Relaxed point defects in Mg2SiO4 (Pnma)

Each is one defect in a periodic cell, named by the atoms that it adds and removes. Nearby atoms may have rearranged, and its site needn't be the most stable one. Unless it was free, the lattice is the bulk crystal's, which may come from another functional.

One interstitial Si atom (Mg32O64Si17, charge +4), loosely relaxed in r2SCAN:
113
Lattice="0 -5.9748 -9.5043 0 5.9748 -9.5043 10.1837 -5.9748 0" pbc="T T T"
O 1.65 -0.254 -17.771
Si 0.933 -1.522 -17.004
Mg 5.06 -2.948 -16.669
Si 9.312 -4.481 -16.265
O 6.084 -1.44 -15.56
O 0.631 1.334 -15.644
O 8.509 -5.705 -15.548
O 8.743 -3.077 -15.404
O 0.924 -1.512 -15.388
O 5.601 -4.412 -15.337
O 3.423 -3.092 -15.342
O 3.439 0.177 -15.333
Si 4.1 -4.378 -14.618
Mg 7.128 -4.96 -14.385
Mg 2.796 -1.486 -14.313
Mg 0.02 -0.09 -14.293
Si 6.096 -1.4 -13.966
Si 8.701 -2.85 -13.78
O 7.109 -2.711 -13.43
O 9.127 -4.326 -13.161
O 4.663 -1.596 -13.222
O 6.729 -6.282 -13.127
O 4.155 -4.463 -13.001
O 1.619 -0.158 -12.959
O 9.612 -7.438 -12.94
O 1.66 -2.764 -12.933
Si 0.932 -1.474 -12.221
Mg 2.224 -4.467 -11.89
Mg 5.073 0.01 -11.854
Mg 7.882 -7.504 -11.809
Mg 5.076 -5.998 -11.849
Mg 4.902 -2.962 -11.793
Mg 2.281 1.43 -11.824
Mg 7.784 -1.312 -11.558
Si 9.167 -4.463 -11.455
O 8.459 -3.119 -10.872
O 8.53 -9.122 -10.802
O 6.004 -7.491 -10.773
O 8.459 -5.762 -10.84
O 0.546 -4.461 -10.793
O 5.958 -1.507 -10.755
O 0.488 1.51 -10.842
O 0.787 4.46 -10.663
O 3.398 -5.798 -10.583
O 5.6 -4.459 -10.586
O 0.912 -1.461 -10.605
O 3.427 0.177 -10.559
O 3.397 2.767 -10.567
O 3.359 -3.2 -10.531
O 5.628 1.484 -10.535
Si 4.108 -4.505 -9.864
Si 4.126 1.486 -9.837
Mg 10.17 -11.93 -9.5
Mg 10.18 -8.927 -9.501
Mg 2.812 -7.504 -9.549
Mg 10.177 -5.963 -9.487
Mg 10.141 -2.974 -9.477
Mg 2.799 -1.481 -9.543
Mg 7.287 -4.465 -9.436
Mg 7.339 1.536 -9.437
Si 6.027 -7.465 -9.165
Si 5.994 -1.483 -9.121
O 4.531 -7.455 -8.457
O 6.727 -6.144 -8.471
O 6.771 -8.727 -8.407
O 9.2 -4.469 -8.412
O 6.718 -2.783 -8.432
O 4.501 -1.496 -8.418
O 6.723 -0.188 -8.428
O 9.229 -10.371 -8.342
O 4.167 -4.49 -8.246
O 9.601 -1.463 -8.174
O 1.675 -0.181 -8.217
O 4.14 1.513 -8.226
O 1.611 3.158 -8.235
O 9.653 -7.446 -8.145
O 1.648 -2.82 -8.126
Si 0.986 -1.461 -7.487
Mg 2.352 -4.636 -7.392
Mg 7.891 -7.306 -7.219
Mg 5.098 -5.96 -7.156
Mg 2.258 1.528 -7.213
Mg 5.079 -2.984 -7.126
Mg 7.878 -1.526 -7.117
Mg 5.023 0.025 -7.147
Si 9.212 -4.454 -6.79
O 8.53 -5.773 -6.057
O 8.503 -3.17 -6.056
O 0.54 1.513 -6.106
O 5.988 -1.461 -5.982
O 1.051 -1.46 -5.853
O 5.625 -4.459 -5.803
O 3.406 0.303 -5.835
O 3.348 -3.209 -5.727
Mg 1.475 -3.253 -5.219
Si 4.149 -4.522 -5.081
Mg 0.035 0.046 -4.826
Mg 0 2.982 -4.751
Mg 7.387 -4.459 -4.704
Mg 2.923 -1.183 -4.725
Si 6.004 -1.591 -4.366
O 6.707 -2.873 -3.663
O 4.513 -1.52 -3.659
O 9.518 -7.611 -3.556
O 6.788 -6.161 -3.637
O 9.275 -4.507 -3.626
O 4.143 -4.538 -3.471
O 1.66 -2.857 -3.379
O 1.548 -0.241 -3.448
Si 0.934 -1.567 -2.74
Mg 5.063 -3.018 -2.337
Si 9.239 -4.437 -2.007
O 8.527 -5.72 -1.256

One interstitial Si atom (Mg32O64Si17), loosely relaxed in r2SCAN:
113
Lattice="0 -5.9748 -9.5043 0 5.9748 -9.5043 10.1837 -5.9748 0" pbc="T T T"
O 1.663 -0.191 -17.736
Si 0.939 -1.471 -16.996
Mg 5.038 -2.991 -16.583
Si 9.21 -4.494 -16.296
O 8.505 -5.796 -15.582
O 8.478 -3.208 -15.583
O 0.525 1.513 -15.593
O 5.999 -1.493 -15.519
O 0.886 -1.352 -15.389
O 3.439 0.279 -15.351
O 3.237 -3.069 -15.287
O 5.458 -4.416 -15.245
Si 3.913 -4.552 -14.456
Mg 10.146 -2.985 -14.276
Mg 2.873 -1.213 -14.267
Mg 7.271 -4.471 -14.227
Mg -0.001 0.064 -14.247
Si 1.829 -3.661 -14.114
Si 6.058 -1.5 -13.903
O 6.824 -6.203 -13.192
O 9.231 -4.477 -13.157
O 6.782 -2.777 -13.186
O 4.564 -1.474 -13.205
O 1.651 -0.081 -12.955
O 9.726 -7.47 -12.883
O 4.392 -4.556 -12.876
O 2.118 -2.541 -12.712
Si 1.044 -1.4 -12.195
Mg 5.117 -3 -11.859
Mg 5.111 0.001 -11.887
Mg 2.282 1.532 -11.896
Mg 7.933 -7.474 -11.808
Mg 5.207 -6.001 -11.837
Mg 2.406 -4.663 -11.815
Mg 7.911 -1.5 -11.844
Si 9.221 -4.483 -11.541
O 0.56 -4.491 -10.899
O 8.538 -9.168 -10.819
O 6.056 -7.508 -10.754
O 8.521 -5.792 -10.839
O 8.519 -3.181 -10.832
O 6.022 -1.482 -10.773
O 0.538 1.484 -10.823
O 0.948 -1.479 -10.597
O 3.446 0.194 -10.585
O 5.654 1.494 -10.567
O 3.444 2.793 -10.576
O 0.919 4.435 -10.606
O 3.499 -5.825 -10.508
O 5.69 -4.502 -10.507
O 3.475 -3.227 -10.508
Si 4.153 1.491 -9.868
Si 4.198 -4.509 -9.807
Mg 2.816 -7.491 -9.53
Mg 10.169 -5.999 -9.52
Mg 7.369 -4.482 -9.462
Mg 0.017 -3.007 -9.522
Mg 10.152 -2.999 -9.5
Mg 2.836 -1.524 -9.545
Mg 7.376 1.492 -9.459
Si 6.035 -1.471 -9.156
Si 6.042 -7.5 -9.133
O 9.168 -4.52 -8.486
O 6.751 -2.769 -8.454
O 9.252 -10.469 -8.411
O 6.738 -8.799 -8.419
O 4.54 -7.486 -8.429
O 6.752 -6.196 -8.438
O 4.545 -1.471 -8.444
O 6.742 -0.171 -8.441
O 1.697 -0.284 -8.282
O 9.632 -7.482 -8.189
O 4.194 -4.487 -8.196
O 1.643 -2.841 -8.204
O 9.623 -1.49 -8.207
O 4.144 1.507 -8.25
O 1.637 3.181 -8.182
Si 0.957 -1.524 -7.494
Mg 2.273 1.382 -7.351
Mg 2.267 -4.482 -7.181
Mg 7.895 -7.511 -7.095
Mg 5.117 -5.965 -7.124
Mg 5.1 -2.955 -7.136
Mg 7.894 -1.487 -7.147
Mg 5.087 0.033 -7.081
Si 9.183 -4.592 -6.875
O 0.531 1.194 -6.384
O 8.493 -3.257 -6.184
O 8.441 -5.821 -6.079
O 6.062 -1.481 -6.026
O 0.927 -1.532 -5.875
O 3.441 0.112 -5.888
O 5.652 -4.452 -5.816
O 3.453 -3.129 -5.821
Si 4.158 -4.416 -5.113
Mg 9.731 -2.853 -4.765
Mg 2.815 -1.502 -4.792
Mg 0.02 0.005 -4.77
Mg 7.332 -4.562 -4.738
Si 6.087 -1.5 -4.41
O 6.753 -6.173 -3.683
O 9.132 -4.514 -3.663
O 6.825 -2.802 -3.725
O 4.593 -1.514 -3.695
O 4.185 -4.467 -3.497
O 1.62 -2.868 -3.45
O 9.633 -7.469 -3.441
O 1.714 -0.311 -3.384
Si 0.939 -1.572 -2.718
Mg 5.123 -2.992 -2.383
Si 9.214 -4.501 -2.048
O 8.53 -5.795 -1.306
Mg 0 -0.013 -0.026

One interstitial Si atom (Mg32O64Si17, charge +1, atomic moments summing to 0.5 μB), loosely relaxed in r2SCAN:
113
Lattice="0 -5.9748 -9.5043 0 5.9748 -9.5043 10.1837 -5.9748 0" pbc="T T T"
O 1.669 -0.237 -17.718
Si 0.947 -1.52 -16.984
Mg 5.117 -2.972 -16.637
Si 9.168 -4.615 -16.326
O 8.201 -3.439 -15.708
O 0.511 1.364 -15.693
O 8.522 -5.919 -15.574
O 6.018 -1.433 -15.564
O 0.94 -1.515 -15.366
O 5.646 -4.462 -15.283
O 3.445 -3.148 -15.323
O 3.422 0.145 -15.316
Si 4.147 -4.429 -14.598
Mg 10.133 -6.043 -14.252
Mg 7.337 -4.749 -14.272
Si 8.793 -2.377 -14.309
Mg 2.83 -1.517 -14.297
Mg 0.015 -2.999 -14.244
Si 6.169 -1.421 -13.962
O 7.168 -2.677 -13.398
O 6.719 -6.234 -13.168
O 4.699 -1.608 -13.217
O 9.12 -4.634 -13.138
O 4.175 -4.47 -12.978
O 9.639 -7.501 -12.916
O 1.698 -2.772 -12.93
O 1.649 -0.177 -12.944
Si 0.955 -1.486 -12.22
Mg 5.079 -5.988 -11.866
Mg 2.243 -4.472 -11.905
Mg 5.103 -0.002 -11.887
Mg 7.9 -7.477 -11.819
Mg 4.991 -2.977 -11.814
Mg 2.271 1.473 -11.835
Mg 7.886 -1.418 -11.636
Si 9.176 -4.52 -11.531
O 0.507 1.492 -10.851
O 8.524 -9.127 -10.805
O 5.989 -7.469 -10.782
O 8.494 -5.807 -10.765
O 0.535 -4.472 -10.817
O 8.478 -3.206 -10.824
O 6.009 -1.514 -10.764
O 3.418 -5.785 -10.564
O 5.616 -4.467 -10.559
O 0.927 -1.484 -10.602
O 3.45 0.173 -10.561
O 5.643 1.478 -10.555
O 0.958 4.492 -10.559
O 3.399 -3.187 -10.547
O 3.427 2.765 -10.539
Si 4.117 -4.491 -9.85
Si 4.152 1.474 -9.836
Mg 2.802 -1.484 -9.559
Mg 10.163 -8.949 -9.485
Mg 2.81 -7.495 -9.531
Mg 0.004 -5.974 -9.506
Mg 10.168 -5.956 -9.501
Mg 7.355 -4.476 -9.46
Mg 7.356 1.522 -9.459
Mg 0.002 2.986 -9.523
Si 6.015 -7.451 -9.168
Si 6.016 -1.492 -9.137
O 6.746 -8.733 -8.464
O 6.709 -6.137 -8.464
O 9.233 -10.486 -8.422
O 4.524 -7.457 -8.447
O 9.25 -4.432 -8.416
O 6.724 -2.794 -8.432
O 4.516 -1.495 -8.438
O 6.73 -0.197 -8.433
O 1.68 -0.155 -8.257
O 4.13 -4.473 -8.229
O 1.662 -2.786 -8.182
O 9.632 -1.495 -8.195
O 4.181 1.492 -8.221
O 1.647 3.153 -8.189
O 9.658 -7.444 -8.12
Si 1.012 -1.439 -7.501
Mg 2.275 -4.568 -7.292
Mg 2.273 1.507 -7.171
Mg 7.883 -7.33 -7.142
Mg 5.064 -5.961 -7.131
Mg 5.064 -2.983 -7.142
Mg 7.894 -1.535 -7.124
Mg 5.079 0.016 -7.115
Si 9.219 -4.39 -6.801
O 8.406 -5.621 -6.133
O 8.548 -3.092 -6.055
O 0.528 1.491 -6.082
O 5.954 -1.507 -6.004
O 1.161 -1.37 -5.895
O 5.533 -4.402 -5.795
O 3.445 0.254 -5.814
O 3.15 -3.271 -5.688
Si 4.053 -4.514 -5.069
Mg 1.067 -3.181 -5.069
Mg 10.122 -5.991 -4.784
Mg 7.355 -4.436 -4.734
Mg 2.876 -1.275 -4.713
Si 6.012 -1.548 -4.387
O 6.743 -6.093 -3.666
O 6.72 -2.832 -3.677
O 4.52 -1.521 -3.673
O 9.245 -4.475 -3.637
O 4.119 -4.527 -3.457
O 1.631 -0.175 -3.425
O 1.722 -2.741 -3.323
O 9.571 -7.354 -3.19
Si 0.945 -1.463 -2.664
Mg 5.069 -3.011 -2.354
Si 9.214 -4.458 -2.017
O 8.487 -5.722 -1.254

One interstitial Si atom (Mg32O64Si17, charge +3, atomic moments summing to 0.6 μB), loosely relaxed in r2SCAN:
113
Lattice="0 -5.9748 -9.5043 0 5.9748 -9.5043 10.1837 -5.9748 0" pbc="T T T"
O 1.651 -0.254 -17.745
Si 0.937 -1.532 -16.995
Mg 5.074 -2.948 -16.657
Si 9.233 -4.56 -16.303
O 0.566 1.353 -15.669
O 8.521 -5.837 -15.565
O 6.078 -1.425 -15.567
O 8.419 -3.293 -15.533
O 0.931 -1.523 -15.378
O 5.619 -4.419 -15.317
O 3.431 -3.111 -15.337
O 3.432 0.165 -15.325
Si 4.121 -4.391 -14.609
Mg 7.23 -4.839 -14.379
Mg 2.816 -1.5 -14.31
Mg 0.004 -0.087 -14.297
Si 6.159 -1.383 -13.969
Si 8.908 -2.792 -13.906
O 7.261 -2.584 -13.45
O 6.728 -6.23 -13.168
O 9.068 -4.352 -13.153
O 4.716 -1.616 -13.228
O 4.159 -4.456 -12.991
O 1.622 -0.153 -12.96
O 9.617 -7.448 -12.943
O 1.673 -2.758 -12.933
Si 0.935 -1.47 -12.227
Mg 5.082 -5.979 -11.86
Mg 2.227 -4.463 -11.892
Mg 5.092 0.015 -11.873
Mg 7.883 -7.495 -11.825
Mg 4.921 -2.957 -11.789
Mg 2.277 1.454 -11.83
Mg 7.826 -1.358 -11.605
Si 9.142 -4.459 -11.472
O 0.478 1.513 -10.864
O 8.528 -9.123 -10.807
O 5.998 -7.472 -10.783
O 8.465 -5.778 -10.836
O 0.541 -4.469 -10.798
O 8.444 -3.151 -10.798
O 5.98 -1.505 -10.761
O 3.403 -5.789 -10.576
O 5.6 -4.455 -10.571
O 0.91 -1.469 -10.611
O 3.434 0.18 -10.567
O 3.408 2.77 -10.557
O 0.869 4.467 -10.6
O 3.365 -3.194 -10.534
O 5.632 1.489 -10.549
Si 4.105 -4.498 -9.855
Si 4.135 1.485 -9.84
Mg 2.798 -1.475 -9.552
Mg 10.177 -8.946 -9.495
Mg 2.805 -7.499 -9.546
Mg 10.158 -5.971 -9.508
Mg 10.152 -2.994 -9.476
Mg 10.168 0.001 -9.498
Mg 7.341 1.524 -9.457
Mg 7.302 -4.462 -9.432
Si 6.019 -7.457 -9.173
Si 6.001 -1.484 -9.129
O 4.527 -7.45 -8.456
O 6.727 -6.146 -8.469
O 9.22 -10.44 -8.387
O 6.752 -8.734 -8.44
O 9.211 -4.495 -8.399
O 6.709 -2.786 -8.425
O 4.502 -1.488 -8.431
O 6.726 -0.19 -8.433
O 4.147 -4.484 -8.236
O 9.609 -1.494 -8.173
O 1.665 -0.167 -8.246
O 4.155 1.506 -8.227
O 1.625 3.147 -8.214
O 9.651 -7.462 -8.141
O 1.655 -2.804 -8.147
Si 0.992 -1.449 -7.499
Mg 2.32 -4.615 -7.355
Mg 7.879 -7.377 -7.21
Mg 2.266 1.513 -7.198
Mg 5.093 -5.955 -7.146
Mg 5.055 -2.974 -7.131
Mg 7.881 -1.56 -7.109
Mg 5.051 0.026 -7.137
Si 9.218 -4.494 -6.779
O 8.496 -3.207 -6.057
O 0.541 1.495 -6.09
O 8.535 -5.812 -6.048
O 5.969 -1.48 -5.998
O 1.092 -1.399 -5.876
O 5.585 -4.428 -5.803
O 3.425 0.288 -5.825
O 3.257 -3.233 -5.716
Mg 1.333 -3.21 -5.179
Si 4.108 -4.514 -5.079
Mg 0.031 0.032 -4.781
Mg 0.002 2.976 -4.752
Mg 7.368 -4.433 -4.707
Mg 2.907 -1.209 -4.712
Si 6.01 -1.549 -4.381
O 6.756 -6.084 -3.652
O 6.72 -2.829 -3.67
O 4.521 -1.504 -3.666
O 9.27 -4.491 -3.628
O 4.13 -4.526 -3.468
O 1.707 -2.791 -3.354
O 1.573 -0.209 -3.421
O 9.521 -7.525 -3.329
Si 0.942 -1.526 -2.689
Mg 5.063 -3.004 -2.35
Si 9.23 -4.446 -2.009
O 8.514 -5.726 -1.263

Si in place of one Mg atom (Mg31O64Si17), loosely relaxed in r2SCAN:
112
Lattice="0 -5.9748 -9.5043 0 5.9748 -9.5043 10.1837 -5.9748 0" pbc="T T T"
O 1.557 -0.226 -17.74
Si 0.901 -1.537 -16.993
Mg 5.083 -2.984 -16.635
Si 9.168 -4.478 -16.326
O 0.541 1.508 -15.667
O 8.533 -5.781 -15.582
O 8.525 -3.178 -15.583
O 6.041 -1.506 -15.528
O 0.912 -1.492 -15.377
O 5.634 -4.481 -15.314
O 3.422 -3.185 -15.325
O 3.56 0.11 -15.203
Si 4.129 -4.482 -14.611
Mg 10.171 -5.996 -14.261
Mg 2.838 -1.512 -14.28
Mg 7.351 -4.479 -14.208
Si 6.05 -1.491 -13.911
O 6.774 -6.171 -13.208
O 9.268 -4.482 -13.179
O 6.776 -2.788 -13.207
O 4.561 -1.52 -13.183
O 4.151 -4.482 -12.997
O 1.648 -0.194 -12.952
O 9.634 -7.479 -12.941
O 1.666 -2.796 -12.938
Si 0.951 -1.496 -12.236
Mg 5.114 -5.974 -11.901
Mg 2.291 -4.483 -11.892
Mg 5.115 -2.987 -11.9
Mg 5.089 -0.001 -11.884
Mg 2.284 1.496 -11.939
Mg 7.9 -7.466 -11.85
Mg 7.899 -1.496 -11.848
Si 9.235 -4.483 -11.554
O 8.507 -9.156 -10.834
O 6.028 -7.475 -10.774
O 8.534 -5.783 -10.845
O 0.533 -4.481 -10.826
O 8.533 -3.183 -10.845
O 6.027 -1.483 -10.774
O 0.552 1.491 -10.846
O 5.705 -4.48 -10.676
O 0.93 -1.498 -10.616
O 3.42 0.194 -10.568
O 5.624 1.496 -10.563
O 3.42 2.799 -10.566
O 0.923 4.477 -10.622
O 3.473 -5.771 -10.55
O 3.47 -3.188 -10.547
Si 4.243 -4.48 -9.878
Si 4.124 1.497 -9.858
Mg 2.825 -7.459 -9.552
Mg 2.835 -1.492 -9.56
Mg 10.123 -8.941 -9.537
Mg 10.172 -5.965 -9.531
Mg 7.349 -4.481 -9.465
Mg 10.172 -3.001 -9.529
Mg 10.128 -0.027 -9.536
Mg 7.333 1.495 -9.485
Si 6.049 -7.478 -9.156
Si 6.051 -1.482 -9.156
O 6.799 -6.204 -8.455
O 6.801 -2.756 -8.455
O 9.217 -10.455 -8.428
O 6.739 -8.79 -8.444
O 4.548 -7.467 -8.447
O 9.252 -4.485 -8.404
O 4.549 -1.494 -8.446
O 6.739 -0.17 -8.443
O 4.533 -4.478 -8.316
O 9.597 -7.44 -8.199
O 1.554 -2.789 -8.195
O 9.591 -1.53 -8.199
O 1.649 -0.196 -8.2
O 4.146 1.493 -8.24
O 1.639 3.164 -8.198
Si 0.897 -1.451 -7.477
Si 2.083 -4.441 -7.247
Mg 2.276 1.493 -7.174
Mg 7.885 -7.449 -7.093
Mg 5.111 -5.965 -7.114
Mg 5.122 -2.997 -7.116
Mg 7.89 -1.511 -7.092
Mg 5.084 -0.001 -7.131
Si 9.227 -4.482 -6.785
O 8.531 -5.782 -6.066
O 8.532 -3.181 -6.066
O 0.548 1.491 -6.081
O 6.042 -1.481 -6.024
O 0.908 -1.49 -5.865
O 5.681 -4.473 -5.79
O 3.423 0.195 -5.821
O 3.536 -3.109 -5.711
Si 4.176 -4.483 -5.085
Mg 10.159 -8.938 -4.752
Mg 2.836 -1.476 -4.772
Mg 0.003 2.98 -4.753
Mg 7.371 -4.479 -4.706
Mg -0.001 0.011 -4.748
Si 6.053 -1.494 -4.407
O 6.753 -6.168 -3.691
O 9.254 -4.48 -3.651
O 6.757 -2.79 -3.69
O 4.56 -1.469 -3.683
O 4.172 -4.476 -3.458
O 1.643 -2.794 -3.452
O 9.629 -7.456 -3.438
O 1.664 -0.193 -3.433
Si 0.947 -1.493 -2.733
Mg 5.089 -2.982 -2.378
Si 9.22 -4.481 -2.036
O 8.506 -5.779 -1.33

Si in place of one Mg atom (Mg31O64Si17, charge +1, atomic moments summing to 0.7 μB), loosely relaxed in r2SCAN:
112
Lattice="0 -5.9748 -9.5043 0 5.9748 -9.5043 10.1837 -5.9748 0" pbc="T T T"
Si 0.93 -1.432 -16.957
Mg 5.089 -2.981 -16.64
Si 9.15 -4.478 -16.314
O 0.57 1.5 -15.662
O 8.549 -5.784 -15.563
O 8.548 -3.174 -15.563
O 6.035 -1.496 -15.536
O 0.917 -1.456 -15.352
O 5.644 -4.483 -15.324
O 3.432 -3.187 -15.329
O 3.458 0.129 -15.258
Si 4.143 -4.484 -14.615
Mg 2.836 -1.522 -14.27
Mg 10.155 -6.002 -14.21
Mg 7.345 -4.481 -14.192
Mg 10.152 -2.958 -14.209
Si 6.054 -1.489 -13.92
O 6.772 -6.177 -13.212
O 9.28 -4.481 -13.155
O 6.775 -2.786 -13.211
O 4.561 -1.51 -13.2
O 4.168 -4.483 -13
O 9.639 -7.49 -12.918
O 1.668 -2.8 -12.947
O 1.644 -0.199 -12.929
Si 0.961 -1.511 -12.222
Mg 7.898 -7.464 -11.851
Mg 5.109 -5.977 -11.903
Mg 2.282 -4.48 -11.917
Mg 5.113 -2.988 -11.902
Mg 5.102 0.004 -11.906
Mg 2.289 1.495 -11.942
Mg 7.899 -1.496 -11.848
Si 9.256 -4.48 -11.528
O 8.499 -9.159 -10.843
O 6.028 -7.471 -10.781
O 8.552 -5.785 -10.828
O 0.518 -4.479 -10.839
O 8.552 -3.176 -10.828
O 6.029 -1.49 -10.781
O 0.573 1.495 -10.818
O 3.445 -5.776 -10.565
O 5.672 -4.482 -10.626
O 3.445 -3.187 -10.566
O 0.952 -1.529 -10.598
O 3.436 0.2 -10.59
O 5.638 1.494 -10.577
O 3.436 2.787 -10.59
O 0.951 4.519 -10.597
Si 4.192 -4.482 -9.878
Si 4.143 1.494 -9.874
Mg 10.101 -8.96 -9.559
Mg 2.881 -7.499 -9.615
Mg 2.882 -1.462 -9.618
Mg 10.102 0.002 -9.555
Mg 7.37 -4.482 -9.479
Mg 0.021 -0.016 -9.515
Mg 7.33 1.494 -9.492
Mg 0.02 3.007 -9.513
Si 6.058 -7.467 -9.164
Si 6.058 -1.495 -9.164
O 4.552 -7.463 -8.464
O 6.781 -6.178 -8.456
O 6.781 -2.785 -8.457
O 4.552 -1.5 -8.465
O 9.208 -10.453 -8.413
O 6.753 -8.774 -8.45
O 9.309 -4.481 -8.41
O 6.753 -0.189 -8.448
O 4.315 -4.481 -8.289
O 4.144 1.494 -8.255
O 9.645 -7.5 -8.193
O 9.643 -1.461 -8.193
O 1.722 -0.336 -8.196
O 1.722 3.329 -8.194
O 1.526 -5.938 -8.075
O 1.533 -3.017 -8.07
Si 0.929 -1.547 -7.452
Si 1.967 -4.471 -7.178
Mg 2.304 1.497 -7.172
Mg 7.89 -7.447 -7.098
Mg 5.085 -5.965 -7.137
Mg 5.087 -3 -7.14
Mg 7.891 -1.513 -7.098
Mg 5.087 -0.008 -7.138
Si 9.249 -4.48 -6.794
O 8.549 -5.782 -6.086
O 8.55 -3.178 -6.087
O 0.573 1.494 -6.101
O 6.031 -1.494 -6.034
O 5.622 -4.476 -5.813
O 3.428 -3.143 -5.765
O 0.915 -1.527 -5.848
O 3.431 0.195 -5.824
Si 4.117 -4.488 -5.112
Mg 2.831 -1.472 -4.766
Mg 0.007 0.009 -4.754
Mg 0.007 2.982 -4.754
Mg 7.355 -4.481 -4.738
Si 6.053 -1.5 -4.417
O 6.758 -6.163 -3.707
O 9.25 -4.481 -3.672
O 6.759 -2.798 -3.708
O 4.558 -1.483 -3.701
O 4.158 -4.48 -3.491
O 9.638 -7.443 -3.413
O 1.642 -2.785 -3.423
O 1.668 -0.185 -3.442
Si 0.96 -1.474 -2.716
Mg 5.103 -2.991 -2.402
Si 9.205 -4.48 -2.06
O 8.499 -5.774 -1.337

One interstitial O atom (Mg32O65Si16, charge -2), loosely relaxed in r2SCAN:
113
Lattice="0 -5.9748 -9.5043 0 5.9748 -9.5043 10.1837 -5.9748 0" pbc="T T T"
O 1.65 -0.197 -17.686
Si 0.954 -1.509 -16.976
Mg 5.094 -3.026 -16.567
Si 9.207 -4.48 -16.293
O 8.495 -5.779 -15.593
O 8.495 -3.181 -15.593
O 0.519 1.496 -15.587
O 6.041 -1.471 -15.524
O 3.476 -3.062 -15.427
O 0.958 -1.501 -15.356
O 5.509 -4.479 -15.257
O 3.42 0.203 -15.314
Si 3.731 -4.48 -14.531
Mg 10.128 -5.99 -14.26
Mg 10.127 -2.968 -14.26
Mg 2.866 -1.477 -14.291
Mg 7.228 -4.479 -14.238
Mg 0.459 -3.146 -14.236
Si 6.07 -1.468 -13.91
O 6.789 -6.207 -13.192
O 9.182 -4.478 -13.161
O 6.787 -2.75 -13.192
O 4.575 -1.453 -13.204
O 9.676 -7.496 -12.933
O 4.26 -4.479 -12.946
O 1.553 -0.025 -12.933
O 1.875 -2.515 -12.758
Si 0.953 -1.349 -12.18
Mg 2.307 -4.481 -12.093
Mg 7.935 -7.486 -11.874
Mg 5.085 -5.975 -11.895
Mg 5.085 -2.983 -11.894
Mg 7.935 -1.471 -11.875
Mg 5.108 0.009 -11.89
Mg 2.255 1.495 -11.884
Si 9.192 -4.479 -11.545
O 8.557 -9.168 -10.843
O 6.022 -7.491 -10.774
O 8.488 -5.788 -10.844
O 0.602 -4.48 -10.84
O 8.49 -3.169 -10.844
O 6.021 -1.466 -10.774
O 0.494 1.494 -10.795
O 5.635 -4.479 -10.559
O 0.877 -1.405 -10.561
O 3.433 0.2 -10.585
O 5.645 1.495 -10.573
O 3.433 2.79 -10.586
O 0.874 4.395 -10.562
O 3.456 -5.799 -10.521
O 3.455 -3.16 -10.521
Si 4.143 1.496 -9.861
Si 4.134 -4.479 -9.847
Mg 2.81 -7.481 -9.545
Mg 10.113 -5.955 -9.472
Mg 7.317 -4.479 -9.492
Mg 0.021 -2.976 -9.517
Mg 10.114 -3.006 -9.471
Mg 2.811 -1.478 -9.544
Mg 7.384 1.495 -9.486
Si 6.026 -7.489 -9.155
Si 6.026 -1.469 -9.155
O 6.759 -8.778 -8.452
O 6.723 -6.177 -8.464
O 9.09 -4.482 -8.468
O 6.723 -2.781 -8.465
O 6.759 -0.18 -8.452
O 9.257 -10.455 -8.412
O 4.535 -7.493 -8.445
O 4.536 -1.463 -8.444
O 4.159 1.495 -8.26
O 9.625 -7.47 -8.16
O 4.162 -4.479 -8.221
O 1.649 -2.788 -8.18
O 9.626 -1.491 -8.159
O 1.647 -0.195 -8.219
O 1.648 3.184 -8.218
Si 0.953 -1.476 -7.472
Mg 2.261 -4.48 -7.158
Mg 2.237 1.493 -7.183
Mg 7.891 -7.457 -7.079
Mg 5.084 -5.987 -7.13
Mg 5.086 -2.972 -7.13
Mg 7.891 -1.502 -7.079
Mg 5.094 0.042 -7.061
Si 9.069 -4.479 -6.839
O 0.41 1.501 -6.338
O 8.396 -5.77 -6.112
O 8.385 -3.193 -6.117
O 6.041 -1.513 -6.02
O 0.958 -1.481 -5.852
O 3.472 0.079 -5.926
O 5.625 -4.48 -5.808
O 3.421 -3.187 -5.81
Si 4.135 -4.479 -5.098
Mg 2.865 -1.506 -4.786
Mg 7.412 -4.479 -4.739
Mg 0.45 0.163 -4.734
O 2.032 1.494 -4.601
Si 6.071 -1.514 -4.406
O 6.769 -6.136 -3.686
O 9.391 -4.477 -3.672
O 6.77 -2.821 -3.686
O 4.575 -1.53 -3.7
O 4.167 -4.48 -3.482
O 9.677 -7.434 -3.43
O 1.551 -2.962 -3.429
O 1.875 -0.469 -3.253
Si 0.953 -1.636 -2.676
Mg 5.108 -2.993 -2.386
Si 9.295 -4.478 -2.058
O 8.557 -5.764 -1.34
Mg 0.021 -0.01 -0.013
